Relaxed structures from a DFT study of the aqueous cleavage of the Si-N bond of Si(NH2)3-N(CH3)SiH3 (a cluster model of SiCN) by HF2⁻; 3 further explicit waters

They can include metastable forms and fragments. Learned potentials proposed many of the starting structures.

The reactants' complex (1 C, 2 F, 19 H, 4 N, 3 O and 2 Si atoms, charge -1, singlet), relaxed in B3LYP-D4 in a continuum of water:
31
pbc="F F F"
C 1.602 -1.153 -1.775
N 0.144 -0.876 -1.813
Si -0.567 -1.06 -3.389
Si -0.653 -0.441 -0.368
N -2.335 -0.15 -0.506
N -0.014 1.162 0.193
N -0.246 -1.532 0.884
F 2.578 1.414 0.717
F -0.819 1.846 2.622
O 1.689 2.702 2.875
O 2.48 -0.937 1.888
O -3.166 0.759 2.189
H 2.144 -0.514 -2.493
H 1.813 -2.207 -2.021
H 2.017 -0.955 -0.778
H 0.091 -0.139 -4.354
H -0.351 -2.445 -3.886
H -2.015 -0.771 -3.331
H -2.936 -0.96 -0.664
H -2.653 0.619 -1.098
H -0.279 1.921 -0.446
H -0.386 1.433 1.154
H -0.162 -2.518 0.637
H -0.724 -1.441 1.781
H -2.305 1.196 2.427
H 2.084 2.256 2.085
H 0.743 2.416 2.85
H 1.588 -1.213 1.586
H 2.59 -0.047 1.459
H 1.043 1.21 0.295
H -2.996 0.426 1.282

The products' complex (1 C, 2 F, 19 H, 4 N, 3 O and 2 Si atoms, charge -1, singlet), relaxed in B3LYP-D4 in a continuum of water:
31
pbc="F F F"
C 1.394 2.38 0.169
N 1.693 1.286 -0.761
Si 3.275 1.084 -1.427
Si -0.122 -1.667 1.368
N 0.174 -1.378 -0.277
N -0.384 -0.192 2.192
N -1.475 -2.661 1.723
F 1.25 -2.414 1.857
F -2.091 -0.153 -1.649
O -3.464 -2.008 -0.351
O -2.327 1.301 0.552
O -0.341 1.47 -2.79
H 0.305 2.494 0.283
H 1.828 2.225 1.174
H 1.789 3.331 -0.224
H 4.358 0.91 -0.413
H 3.622 2.286 -2.229
H 3.245 -0.121 -2.291
H -0.591 -1.007 -0.856
H 0.76 -2.022 -0.804
H -0.781 -0.222 3.131
H 0.351 0.514 2.154
H -1.418 -3.647 1.464
H -1.896 -2.586 2.651
H -2.259 0.792 -0.296
H -2.849 -2.218 0.386
H 0.409 1.449 -2.148
H 1.246 0.404 -0.474
H -1.707 0.829 1.151
H -1.014 0.862 -2.391
H -2.979 -1.321 -0.875

An intermediate (1 C, 2 F, 19 H, 4 N, 3 O and 2 Si atoms, charge -1, singlet), relaxed in B3LYP-D4 in a continuum of water:
31
pbc="F F F"
C -1.828 -1.609 -0.973
N -0.451 -1.228 -1.317
Si 0.044 -1.384 -2.969
Si 0.718 -0.642 -0.149
N 1.133 1.067 -0.206
N -0.698 -0.127 1.168
N 1.402 -1.685 1.076
F 2.008 -1.011 -1.258
F 0.481 1.891 2.655
O 2.453 0.181 3.038
O -1.275 3.402 1.405
O -1.039 2.387 -1.281
H -1.864 -2.228 -0.062
H -2.28 -2.209 -1.776
H -2.49 -0.737 -0.816
H 0.733 -0.182 -3.504
H 0.895 -2.568 -3.273
H -1.2 -1.557 -3.772
H 1.096 1.574 0.682
H 2.012 1.282 -0.674
H -1.132 -0.909 1.663
H -1.46 0.393 0.726
H 0.782 -2.149 1.739
H 2.106 -2.349 0.759
H -0.297 0.52 1.878
H 2.192 -0.494 2.366
H -0.225 1.878 -0.981
H -1.254 3.073 0.483
H -0.605 2.846 1.885
H -1.702 1.704 -1.463
H 1.744 0.87 2.949

An intermediate (1 C, 2 F, 19 H, 4 N, 3 O and 2 Si atoms, charge -1, singlet), relaxed in B3LYP-D4 in a continuum of water:
31
pbc="F F F"
C -0.085 1.639 -0.39
N 0.949 0.595 -0.095
Si 2.524 1.361 0.31
Si 0.34 -0.889 1.151
N -0.747 -1.461 -0.227
N -0.309 0.282 2.243
N 1.915 -1.567 1.095
F -0.249 -2.159 2.137
F -3.036 -0.197 -0.877
O 0.687 -0.74 -2.423
O -3.123 0.78 1.547
O -1.782 -0.016 -3.236
H -1.07 1.179 -0.517
H -0.147 2.372 0.426
H 0.175 2.172 -1.315
H 2.608 2.626 -0.455
H 3.618 0.457 -0.095
H 2.561 1.649 1.759
H -1.662 -0.957 -0.365
H -0.98 -2.45 -0.098
H -0.501 -0.045 3.187
H 0.029 1.24 2.271
H 2.594 -1.412 0.358
H 2.078 -2.456 1.56
H -3.148 0.439 0.613
H 1.246 -1.422 -2.82
H -0.857 -0.312 -3.004
H 1.065 0.072 -1.019
H -2.187 0.636 1.812
H -2.277 -0.059 -2.381
H -0.23 -1.358 -1.153

An intermediate (1 C, 2 F, 19 H, 4 N, 3 O and 2 Si atoms, charge -1, singlet), relaxed in B3LYP-D4 in a continuum of water:
31
pbc="F F F"
C 1.313 1.425 0.118
N 0.054 0.624 0.169
Si -0.975 1.219 1.519
Si -0.996 0.388 -1.636
N -1.783 -0.958 -0.898
N -1.579 2.012 -1.413
N 0.525 0.09 -2.472
F 1.095 -1.841 1.074
F -1.933 0.182 -3.07
O 1.641 -2.315 -1.487
O 2.517 -0.667 2.911
O -1.212 -2.669 1.923
H 1.693 1.644 1.128
H 2.093 0.859 -0.408
H 1.143 2.377 -0.402
H -0.307 0.804 2.778
H -2.333 0.654 1.463
H -0.989 2.695 1.453
H -2.416 -1.523 -1.454
H -1.513 -1.432 -0.043
H -2.092 2.423 -2.188
H -1.015 2.728 -0.964
H 1.31 0.705 -2.273
H 0.418 0.052 -3.486
H 0.355 -0.336 0.428
H 1.237 -1.499 -1.888
H 1.469 -2.198 -0.521
H 2.045 0.157 3.1
H 1.97 -1.11 2.206
H -0.311 -2.356 1.633
H -1.424 -2.134 2.702
